Relaxed structures from a DFT study of MoO2Cl2 adsorbed on Si0.5Ge0.5(100)-(2×1), with one H on each dimer atom

They can include metastable forms and reference structures, such as a clean host or a free molecule. Learned potentials proposed many of the starting structures, and made any amorphous part.

A slab (Cl2Ge28H24MoO2Si28), relaxed in r2SCAN+rVV10 with the first 32 atoms held:
85
Lattice="11.0667 0 0 0 11.0667 0 0 0 32" pbc="T T F"
H 3.598 0.842 5.015
H 9.121 0.841 5.006
H 4.704 1.916 5.021
H 10.257 1.954 5.036
H 0.807 3.582 5.037
H 6.372 3.599 5.017
H 1.93 4.685 5.029
H 7.483 4.721 5.046
H 9.133 6.326 5.044
H 3.584 6.371 5
H 4.724 7.489 5.036
H 10.237 7.505 5.044
H 0.831 9.102 5.049
H 6.342 9.119 5.042
H 1.928 10.234 5.017
H 7.467 10.225 5.018
Ge 2.767 0 5.959
Ge 8.3 0 5.959
Si 0 2.767 5.959
Ge 5.533 2.767 5.959
Ge 2.767 5.533 5.959
Si 8.3 5.533 5.959
Si 0 8.3 5.959
Si 5.533 8.3 5.959
Si 1.383 1.383 7.343
Ge 6.917 1.383 7.343
Si 4.15 4.15 7.343
Ge 9.683 4.15 7.343
Si 1.383 6.917 7.343
Si 6.917 6.917 7.343
Ge 4.15 9.683 7.343
Ge 9.683 9.683 7.343
Si 2.725 2.808 8.672
Si 0.051 5.513 8.702
Ge 5.534 5.534 8.722
Ge 2.753 8.278 8.744
Si 8.258 8.302 8.687
Si 5.549 11.046 8.714
Ge 11.065 0.045 8.761
Ge 8.332 2.741 8.788
Ge 4.118 1.386 9.981
Ge 9.665 6.899 9.984
Si 1.373 4.132 10.132
Si 6.934 4.165 10.063
Si 1.396 9.702 10.059
Si 9.715 1.397 10.229
Ge 4.165 6.922 10.225
Ge 6.9 9.658 10.167
Ge 5.533 2.775 11.364
Si 8.28 5.547 11.359
Ge 11.049 8.323 11.363
Si 2.772 11.06 11.355
Si 0.042 2.77 11.57
Ge 2.736 5.493 11.62
Ge 8.334 11.05 11.625
Si 5.537 8.301 11.653
Si 1.46 1.299 12.813
Ge 9.643 4.239 12.841
Si 4.086 9.783 12.842
Ge 6.826 1.424 12.921
Si 6.994 6.836 12.858
Ge 1.28 6.979 12.93
Si 9.766 9.603 12.907
Ge 4.229 4.075 12.958
Si 4.994 0.461 14.118
Ge 7.803 3.293 14.137
Si 6.102 5.04 14.098
Si 10.521 6.048 14.142
Ge 8.796 7.781 14.135
Ge 2.23 8.91 14.078
Si 0.481 10.618 14.052
Ge 3.256 2.179 14.151
O 5.278 8.142 15.361
H 5.354 0.061 15.509
H 5.814 5.392 15.517
H 10.864 5.641 15.536
H 0.156 11.014 15.454
H 2.824 2.519 15.586
H 8.204 2.958 15.583
H 8.376 8.151 15.565
H 2.576 8.614 15.556
Cl 3.094 6.004 16.64
Mo 4.613 7.672 16.837
O 5.882 7.07 17.749
Cl 3.877 9.481 17.962

A slab (Cl2Ge28H24MoO2Si28), relaxed in r2SCAN+rVV10 with the first 32 atoms held:
85
Lattice="11.0667 0 0 0 11.0667 0 0 0 32" pbc="T T F"
H 3.598 0.842 5.015
H 9.121 0.841 5.006
H 4.704 1.916 5.021
H 10.257 1.954 5.036
H 0.807 3.582 5.037
H 6.372 3.599 5.017
H 1.93 4.685 5.029
H 7.483 4.721 5.046
H 9.133 6.326 5.044
H 3.584 6.371 5
H 4.724 7.489 5.036
H 10.237 7.505 5.044
H 0.831 9.102 5.049
H 6.342 9.119 5.042
H 1.928 10.234 5.017
H 7.467 10.225 5.018
Ge 2.767 0 5.959
Ge 8.3 0 5.959
Si 0 2.767 5.959
Ge 5.533 2.767 5.959
Ge 2.767 5.533 5.959
Si 8.3 5.533 5.959
Si 0 8.3 5.959
Si 5.533 8.3 5.959
Si 1.383 1.383 7.343
Ge 6.917 1.383 7.343
Si 4.15 4.15 7.343
Ge 9.683 4.15 7.343
Si 1.383 6.917 7.343
Si 6.917 6.917 7.343
Ge 4.15 9.683 7.343
Ge 9.683 9.683 7.343
Si 2.725 2.808 8.674
Si 0.051 5.513 8.701
Ge 5.534 5.534 8.723
Ge 2.754 8.278 8.743
Si 8.257 8.303 8.688
Si 5.548 11.046 8.713
Ge 11.065 0.045 8.761
Ge 8.332 2.741 8.787
Ge 4.117 1.383 9.982
Ge 9.667 6.9 9.983
Si 1.372 4.134 10.132
Si 6.934 4.163 10.063
Si 1.397 9.702 10.059
Si 9.714 1.398 10.229
Ge 4.165 6.922 10.225
Ge 6.898 9.66 10.167
Ge 5.534 2.772 11.364
Si 8.283 5.547 11.357
Ge 11.053 8.323 11.363
Si 2.772 11.058 11.357
Si 0.042 2.771 11.57
Ge 2.732 5.499 11.62
Ge 8.332 11.052 11.624
Si 5.533 8.305 11.653
Si 1.458 1.299 12.811
Ge 9.645 4.241 12.842
Si 4.079 9.78 12.85
Ge 6.823 1.422 12.926
Ge 4.221 4.071 12.95
Si 6.997 6.842 12.85
Ge 1.286 6.989 12.938
Si 9.768 9.606 12.901
Si 4.991 0.457 14.126
Ge 7.804 3.294 14.137
Si 6.101 5.038 14.072
Si 10.524 6.05 14.141
Ge 8.802 7.784 14.128
Ge 2.231 8.914 14.107
Si 0.481 10.618 14.05
Ge 3.254 2.177 14.152
O 5.353 8.085 15.357
H 0.142 11.024 15.447
H 5.342 0.053 15.518
H 5.804 5.387 15.497
H 10.86 5.645 15.538
H 2.819 2.525 15.583
H 8.196 2.974 15.589
H 8.387 8.165 15.556
H 2.576 8.63 15.577
Cl 3.219 5.902 16.645
Mo 4.882 7.427 16.835
O 4.297 8.701 17.75
Cl 6.689 6.659 17.938

A slab (Cl2Ge28H24MoO2Si28), relaxed in r2SCAN+rVV10 with the first 32 atoms held:
85
Lattice="11.0667 0 0 0 11.0667 0 0 0 32" pbc="T T F"
H 3.598 0.842 5.015
H 9.121 0.841 5.006
H 4.704 1.916 5.021
H 10.257 1.954 5.036
H 0.807 3.582 5.037
H 6.372 3.599 5.017
H 1.93 4.685 5.029
H 7.483 4.721 5.046
H 9.133 6.326 5.044
H 3.584 6.371 5
H 4.724 7.489 5.036
H 10.237 7.505 5.044
H 0.831 9.102 5.049
H 6.342 9.119 5.042
H 1.928 10.234 5.017
H 7.467 10.225 5.018
Ge 2.767 0 5.959
Ge 8.3 0 5.959
Si 0 2.767 5.959
Ge 5.533 2.767 5.959
Ge 2.767 5.533 5.959
Si 8.3 5.533 5.959
Si 0 8.3 5.959
Si 5.533 8.3 5.959
Si 1.383 1.383 7.343
Ge 6.917 1.383 7.343
Si 4.15 4.15 7.343
Ge 9.683 4.15 7.343
Si 1.383 6.917 7.343
Si 6.917 6.917 7.343
Ge 4.15 9.683 7.343
Ge 9.683 9.683 7.343
Si 2.735 2.803 8.673
Si 0.038 5.515 8.704
Ge 5.531 5.537 8.726
Ge 2.754 8.28 8.741
Si 8.262 8.287 8.686
Si 5.546 11.057 8.714
Ge 11.065 0.046 8.758
Ge 8.333 2.742 8.789
Ge 4.133 1.4 10.01
Ge 9.652 6.886 10.015
Si 1.37 4.13 10.109
Si 6.937 4.166 10.065
Si 1.398 9.705 10.053
Ge 6.901 9.653 10.137
Si 9.716 1.4 10.228
Ge 4.158 6.922 10.226
Ge 5.547 2.814 11.407
Si 8.245 5.534 11.406
Ge 11.055 8.325 11.357
Si 2.768 11.064 11.356
Si 0.067 2.761 11.56
Ge 2.706 5.49 11.598
Si 5.534 8.327 11.63
Ge 8.349 11.015 11.592
Si 1.47 1.291 12.83
Ge 9.707 4.26 12.841
Si 4.072 9.784 12.837
Ge 6.807 1.336 12.887
Si 6.969 6.885 12.869
Ge 1.279 6.99 12.922
Si 9.786 9.601 12.904
Ge 4.188 4.105 12.96
Si 4.977 0.447 14.143
Ge 8.798 7.806 14.147
Ge 2.26 8.877 14.121
Si 0.504 10.598 14.069
Ge 3.26 2.186 14.167
Ge 8.105 2.952 14.15
Si 5.784 5.362 14.226
Si 10.53 6.079 14.172
O 6.849 4.212 14.767
H 5.149 6.027 15.395
H 5.355 0.011 15.514
H 10.902 5.658 15.549
H 0.151 11.008 15.458
H 2.825 2.523 15.598
H 8.386 8.229 15.558
H 2.66 8.534 15.562
H 8.975 2.196 16.266
Mo 7.772 3.309 16.631
O 6.422 2.355 16.805
Cl 8.018 5.592 17.088
Cl 8.888 2.857 18.615

A slab (Cl2Ge28H24MoO2Si28), relaxed in r2SCAN+rVV10 with the first 32 atoms held:
85
Lattice="11.0667 0 0 0 11.0667 0 0 0 32" pbc="T T F"
H 3.598 0.842 5.015
H 9.121 0.841 5.006
H 4.704 1.916 5.021
H 10.257 1.954 5.036
H 0.807 3.582 5.037
H 6.372 3.599 5.017
H 1.93 4.685 5.029
H 7.483 4.721 5.046
H 9.133 6.326 5.044
H 3.584 6.371 5
H 4.724 7.489 5.036
H 10.237 7.505 5.044
H 0.831 9.102 5.049
H 6.342 9.119 5.042
H 1.928 10.234 5.017
H 7.467 10.225 5.018
Ge 2.767 0 5.959
Ge 8.3 0 5.959
Si 0 2.767 5.959
Ge 5.533 2.767 5.959
Ge 2.767 5.533 5.959
Si 8.3 5.533 5.959
Si 0 8.3 5.959
Si 5.533 8.3 5.959
Si 1.383 1.383 7.343
Ge 6.917 1.383 7.343
Si 4.15 4.15 7.343
Ge 9.683 4.15 7.343
Si 1.383 6.917 7.343
Si 6.917 6.917 7.343
Ge 4.15 9.683 7.343
Ge 9.683 9.683 7.343
Si 2.724 2.81 8.689
Si 0.059 5.515 8.697
Ge 5.547 5.513 8.705
Ge 2.748 8.295 8.746
Si 8.274 8.296 8.678
Si 5.535 11.048 8.719
Ge 11.059 0.047 8.774
Ge 8.331 2.731 8.78
Ge 4.104 1.381 10.018
Ge 9.685 6.9 9.985
Si 6.938 4.144 10.06
Si 1.369 4.153 10.15
Si 1.4 9.722 10.091
Ge 6.909 9.652 10.131
Si 9.686 1.393 10.246
Ge 4.18 6.912 10.167
Si 8.36 5.47 11.334
Si 2.713 0.048 11.43
Ge 5.509 2.795 11.382
Ge 11.037 8.35 11.38
Si 5.709 8.126 11.546
Si 0.018 2.778 11.567
Ge 2.732 5.575 11.606
Ge 8.252 11.063 11.643
O 4.908 8.904 12.734
Si 7.089 6.724 12.8
Si 1.384 1.353 12.853
Ge 4.207 4.154 12.922
Ge 9.663 4.208 12.874
Si 9.71 9.632 12.896
Ge 6.75 1.448 12.98
Ge 1.305 7.074 12.96
Si 3.832 10.038 13.193
Si 6.085 5.056 14.105
Si 10.585 6.031 14.123
Ge 8.836 7.741 14.117
Si 0.323 10.711 14.116
Ge 3.126 2.381 14.174
Ge 7.789 3.304 14.17
Si 4.873 0.718 14.318
Ge 2.031 9.002 14.328
H 10.929 0.127 15.45
H 5.759 5.511 15.486
H 10.903 5.654 15.531
H 2.642 2.834 15.559
H 8.194 2.961 15.612
H 5.24 0.466 15.739
Cl 6.114 8.647 15.746
H 2.305 8.61 15.785
H 9.74 8.566 15.886
Mo 8.22 8.398 16.585
O 8.487 6.958 17.36
Cl 8.894 10.288 17.638

A slab (Cl2Ge28H24MoO2Si28), relaxed in r2SCAN+rVV10 with the first 32 atoms held:
85
Lattice="11.0667 0 0 0 11.0667 0 0 0 32" pbc="T T F"
H 3.598 0.842 5.015
H 9.121 0.841 5.006
H 4.704 1.916 5.021
H 10.257 1.954 5.036
H 0.807 3.582 5.037
H 6.372 3.599 5.017
H 1.93 4.685 5.029
H 7.483 4.721 5.046
H 9.133 6.326 5.044
H 3.584 6.371 5
H 4.724 7.489 5.036
H 10.237 7.505 5.044
H 0.831 9.102 5.049
H 6.342 9.119 5.042
H 1.928 10.234 5.017
H 7.467 10.225 5.018
Ge 2.767 0 5.959
Ge 8.3 0 5.959
Si 0 2.767 5.959
Ge 5.533 2.767 5.959
Ge 2.767 5.533 5.959
Si 8.3 5.533 5.959
Si 0 8.3 5.959
Si 5.533 8.3 5.959
Si 1.383 1.383 7.343
Ge 6.917 1.383 7.343
Si 4.15 4.15 7.343
Ge 9.683 4.15 7.343
Si 1.383 6.917 7.343
Si 6.917 6.917 7.343
Ge 4.15 9.683 7.343
Ge 9.683 9.683 7.343
Si 2.72 2.811 8.678
Si 0.043 5.515 8.715
Ge 5.535 5.53 8.724
Ge 2.765 8.266 8.74
Si 8.263 8.295 8.684
Si 5.547 11.055 8.698
Ge 11.063 0.048 8.76
Ge 8.327 2.749 8.791
Ge 4.114 1.379 9.976
Ge 9.643 6.889 10.013
Si 1.4 9.691 10.035
Si 1.369 4.134 10.149
Si 6.923 4.163 10.079
Ge 6.921 9.688 10.127
Si 9.718 1.414 10.228
Ge 4.179 6.915 10.234
Ge 0.009 8.309 11.347
Si 2.757 11.052 11.338
Ge 5.548 2.737 11.367
Si 8.235 5.548 11.412
Si 0.022 2.783 11.6
Ge 2.747 5.483 11.64
Si 5.55 8.364 11.599
Ge 8.356 11.049 11.609
Si 1.443 1.272 12.801
Si 7.06 7.032 12.85
Si 4.067 9.771 12.814
Ge 6.83 1.377 12.926
Ge 4.182 3.964 12.949
Ge 9.598 4.25 12.902
Ge 1.286 6.972 12.934
Si 9.842 9.643 12.87
O 6.192 6.272 14.039
Si 4.987 0.414 14.113
Ge 3.222 2.094 14.144
Ge 8.88 7.887 14.118
Ge 2.272 8.864 14.119
Si 0.534 10.595 14.062
Ge 7.798 3.195 14.211
Si 10.515 6.079 14.165
Si 5.872 4.716 14.445
H 0.162 11.007 15.447
H 8.404 8.286 15.518
H 5.345 11.052 15.495
H 2.789 2.478 15.564
H 8.286 2.725 15.591
H 4.364 5.242 15.619
H 10.865 5.699 15.563
H 2.689 8.531 15.558
Mo 5.363 4.941 16.942
Cl 7.569 5.513 17.106
O 4.92 3.363 17.202
Cl 4.03 6.551 17.848
